Relaxed surfaces of ZrHf2C2 (C2/m)

Miller indices refer to the conventional cell with roughly a = 5.7 Å, b = 9.8 Å, c = 5.7 Å, beta = 109.5°. A slab's termination, or an adsorbate's site, needn't be the most stable one. Unless it was free, the lattice is the bulk crystal's, which may come from another functional.

A (10-1) slab with H added as an adsorbate (C16HHf16Zr8), relaxed in r2SCAN with the first 20 atoms held:
41
Lattice="6.5443 0 0 0 9.8501 0 0 0 22.2792" pbc="T T F"
C 0.054 4.925 6.346
C 3.285 4.925 6.34
Zr 4.791 0 6.406
C 3.256 1.656 6.366
Hf 1.709 3.369 6.386
Hf 1.709 6.481 6.386
C 3.256 8.194 6.366
Zr 1.684 0 6.472
Hf 4.878 3.349 6.523
Hf 4.878 6.502 6.523
Hf 3.298 1.592 8.65
Hf 3.298 8.258 8.65
C 1.63 0 8.674
C 4.897 0 8.682
C 4.911 3.269 8.718
Zr 6.505 4.925 8.729
C 4.911 6.581 8.718
Hf 6.49 1.581 8.785
Zr 3.328 4.925 8.8
Hf 6.49 8.269 8.785
Zr 1.577 0.001 10.984
Hf 4.961 3.343 10.977
Hf 4.961 6.507 10.994
Zr 4.944 0.001 11.052
C 6.539 1.658 11.06
Hf 1.61 3.329 11.131
C 0.01 4.925 11.088
C 3.28 4.92 11.102
Hf 1.612 6.511 11.137
C 6.539 8.193 11.062
Hf 0.04 1.566 13.258
H 4.954 3.265 13.278
Zr 3.215 4.928 13.314
Hf 0.034 8.275 13.265
Hf 3.185 1.537 13.357
C 1.654 3.268 13.434
Zr 0.123 4.931 13.366
C 1.65 6.583 13.431
Hf 3.201 8.291 13.384
C 1.619 9.845 13.445
C 4.859 0.016 13.455

A (10-1) slab with H added as an adsorbate (C16HHf16Zr8), relaxed in r2SCAN with the first 20 atoms held:
41
Lattice="6.5443 0 0 0 9.8501 0 0 0 22.2792" pbc="T T F"
C 0.054 4.925 6.346
C 3.285 4.925 6.34
Zr 4.791 0 6.406
C 3.256 1.656 6.366
Hf 1.709 3.369 6.386
Hf 1.709 6.481 6.386
C 3.256 8.194 6.366
Zr 1.684 0 6.472
Hf 4.878 3.349 6.523
Hf 4.878 6.502 6.523
Hf 3.298 1.592 8.65
Hf 3.298 8.258 8.65
C 1.63 0 8.674
C 4.897 0 8.682
C 4.911 3.269 8.718
Zr 6.505 4.925 8.729
C 4.911 6.581 8.718
Hf 6.49 1.581 8.785
Zr 3.328 4.925 8.8
Hf 6.49 8.269 8.785
Zr 1.579 0 10.973
Hf 4.962 3.343 10.996
Hf 4.962 6.507 10.996
Zr 4.949 0 11.055
C 6.544 1.657 11.058
C 0.012 4.925 11.114
C 3.271 4.925 11.124
C 6.544 8.193 11.058
Hf 1.609 3.341 11.158
Hf 1.609 6.509 11.158
Hf 0.031 1.57 13.247
Hf 0.031 8.28 13.247
C 1.624 0 13.407
Hf 3.195 1.552 13.38
C 1.648 3.262 13.435
Zr 0.07 4.925 13.436
Zr 3.268 4.925 13.368
C 1.648 6.588 13.435
Hf 3.195 8.298 13.38
C 4.859 0 13.455
H 4.925 4.925 14.639
